Relaxed structures: I4/mmm PbF4(001) on P63/mmc MoTe2(0001)

3 cells of PbF4(001) on 5 of MoTe2(0001), with [110] along [1-100]; the film is strained by +1.5% and −2.4% in the plane and +0.1% along its normal. The learned potential PET-MAD placed the film on the substrate, for up to three pairs of terminations. DFT then relaxed up to 6 Å on each side of the interface, with the rest of the substrate held and the rest of the film rigid, and the same atoms of each slab alone.

The interface (60 F, 20 Mo, 15 Pb and 40 Te atoms), relaxed in r2SCAN+rVV10:
135
Lattice="0 6.1415 0 -8.8645 -3.0708 0 0 0 60.48" pbc="T T F"
Te -7.097 -2.047 7.006
Te -5.324 1.024 7.006
Te -1.778 1.024 7.006
Te -3.551 4.094 7.006
Te -0.005 4.094 7.006
Mo -5.326 -1.023 8.796
Mo -7.099 2.048 8.796
Mo -3.553 2.048 8.796
Mo -0.007 2.048 8.796
Mo -1.78 5.119 8.796
Te -7.098 -2.047 10.59
Te -5.325 1.024 10.59
Te -1.779 1.024 10.59
Te -3.552 4.094 10.59
Te -0.006 4.094 10.59
Te -5.319 -1.024 14.067
Te -7.092 2.047 14.067
Te -3.546 2.047 14.067
Te 0 2.047 14.067
Te -1.773 5.118 14.067
Mo -7.092 -2.047 15.863
Mo -5.319 1.024 15.863
Mo -1.773 1.024 15.863
Mo -3.546 4.094 15.863
Mo 0 4.094 15.863
Te -5.319 -1.024 17.658
Te -7.092 2.047 17.658
Te -3.546 2.047 17.658
Te 0 2.047 17.658
Te -1.773 5.118 17.658
Te -7.092 -2.047 21.187
Te -5.319 1.024 21.187
Te -1.773 1.024 21.187
Te -3.546 4.094 21.187
Te 0 4.094 21.187
Mo -5.319 -1.024 22.982
Mo -7.092 2.047 22.982
Mo -3.546 2.047 22.982
Mo 0 2.047 22.982
Mo -1.773 5.118 22.982
Te -7.092 -2.047 24.778
Te -5.319 1.024 24.778
Te -1.773 1.024 24.778
Te -3.546 4.094 24.778
Te 0 4.094 24.778
Te -8.86 -0.995 28.244
Te -5.312 -1.012 28.242
Te -3.542 2.047 28.247
Te -7.087 2.074 28.243
Te -1.77 5.134 28.241
Mo -7.088 -2.015 30.031
Mo -5.326 1.031 30.035
Mo -1.76 1.035 30.035
Mo -8.862 1.06 30.029
Mo -3.54 4.093 30.029
Te -8.859 -0.983 31.833
Te -5.299 -1.019 31.838
Te -3.546 2.041 31.835
Te -7.09 2.082 31.835
Te -1.782 5.13 31.839
F -0.461 0.43 34.11
F -6.43 0.461 34.119
F -3.438 3.706 34.133
F -2.139 1.95 35.743
F -5.165 -1.198 35.845
F -8.099 -0.883 35.801
F -8.06 1.917 35.826
F -5.073 2.132 35.752
F -2.194 5.288 35.857
Pb -6.404 0.505 36.158
Pb -0.496 0.513 36.15
Pb -3.449 3.585 36.162
F -1.481 3.584 37.748
F -7.372 -2.551 37.754
F -4.419 0.503 37.751
F -7.119 0.511 38.024
F -1.21 0.554 38.015
F -4.176 3.538 38.02
F -8.76 -1.02 39.8
F -5.806 -1.024 39.804
Pb -4.329 0.514 39.802
F -8.76 2.047 39.804
F -2.851 2.047 39.804
F -5.805 2.05 39.8
Pb -7.284 3.585 39.802
Pb -1.374 3.585 39.802
F -2.85 5.121 39.8
F -7.285 0.513 41.67
F -1.375 0.513 41.67
F -4.33 3.584 41.67
F -4.329 0.513 41.785
F -7.284 3.584 41.785
F -1.374 3.584 41.785
F -8.76 -1.024 43.655
F -5.805 -1.02 43.651
Pb -7.284 0.514 43.653
Pb -1.374 0.514 43.653
F -5.806 2.047 43.655
F -8.76 2.05 43.651
F -2.85 2.05 43.651
Pb -4.329 3.585 43.653
F -2.851 5.118 43.655
F -4.33 0.513 45.522
F -7.285 3.584 45.522
F -1.375 3.584 45.522
F -7.284 0.513 45.636
F -1.374 0.513 45.636
F -4.329 3.584 45.636
F -8.76 -1.02 47.503
F -5.806 -1.024 47.506
Pb -4.329 0.514 47.504
F -8.76 2.047 47.506
F -2.851 2.047 47.506
F -5.805 2.05 47.503
Pb -7.284 3.585 47.504
Pb -1.374 3.585 47.504
F -2.85 5.121 47.503
F -7.284 0.516 49.522
F -4.317 0.516 49.48
F -1.374 0.516 49.522
F -7.272 3.587 49.48
F -4.329 3.587 49.522
F -1.363 3.587 49.48
F -8.755 -1.033 51.536
F -5.809 -1.023 51.539
Pb -7.285 0.513 51.494
Pb -1.376 0.513 51.494
F -8.764 2.048 51.539
F -5.8 2.038 51.536
F -2.854 2.048 51.539
Pb -4.33 3.584 51.494
F -2.845 5.108 51.536
F -7.3 0.512 53.451
F -1.39 0.512 53.451
F -4.345 3.583 53.451

The strained slab of I4/mmm PbF4(001) alone (60 F and 15 Pb atoms), relaxed in r2SCAN+rVV10:
75
Lattice="0 6.1415 0 -8.8645 -3.0708 0 0 0 33.6" pbc="T T F"
F -7.314 0.516 7.057
F -1.405 0.515 7.057
F -4.36 3.588 7.058
F -8.784 -1.022 8.973
F -5.833 -1.021 8.975
Pb -7.31 0.515 9.013
Pb -1.4 0.515 9.013
F -5.826 2.045 8.975
F -8.785 2.053 8.975
F -2.875 2.053 8.974
Pb -4.355 3.586 9.015
F -2.875 5.119 8.976
F -7.309 0.517 10.986
F -4.354 0.515 10.976
F -1.399 0.516 10.986
F -7.309 3.586 10.976
F -4.353 3.587 10.987
F -1.4 3.587 10.976
F -8.785 -1.018 12.95
F -5.83 2.053 12.95
F -2.876 5.123 12.95
F -5.831 -1.021 12.954
Pb -4.354 0.516 12.952
F -8.786 2.049 12.954
F -2.876 2.049 12.954
Pb -7.309 3.587 12.952
Pb -1.399 3.587 12.952
F -7.31 0.516 14.82
F -1.4 0.516 14.82
F -4.355 3.586 14.82
F -4.354 0.515 14.934
F -7.309 3.586 14.934
F -1.399 3.586 14.934
F -8.786 -1.021 16.805
F -5.83 -1.018 16.801
Pb -7.309 0.516 16.803
Pb -1.399 0.516 16.803
F -5.831 2.049 16.805
F -8.785 2.053 16.801
F -2.876 2.053 16.801
Pb -4.354 3.587 16.803
F -2.876 5.12 16.805
F -4.355 0.516 18.671
F -7.31 3.586 18.671
F -1.4 3.586 18.671
F -7.309 0.516 18.786
F -1.399 0.515 18.786
F -4.354 3.586 18.786
F -8.785 -1.018 20.652
F -5.831 -1.021 20.656
Pb -4.354 0.516 20.654
F -8.786 2.049 20.656
F -2.876 2.049 20.656
F -5.83 2.053 20.652
Pb -7.309 3.587 20.654
Pb -1.399 3.587 20.654
F -2.876 5.123 20.652
F -4.343 0.518 22.629
F -7.298 3.589 22.629
F -1.388 3.589 22.629
F -7.309 0.518 22.672
F -1.399 0.518 22.672
F -4.354 3.589 22.672
Pb -7.311 0.516 24.643
Pb -1.401 0.516 24.643
Pb -4.356 3.586 24.643
F -8.78 -1.031 24.686
F -5.834 -1.021 24.689
F -5.825 2.04 24.686
F -8.789 2.05 24.689
F -2.879 2.05 24.689
F -2.871 5.111 24.686
F -7.325 0.515 26.601
F -1.415 0.515 26.601
F -4.37 3.585 26.601
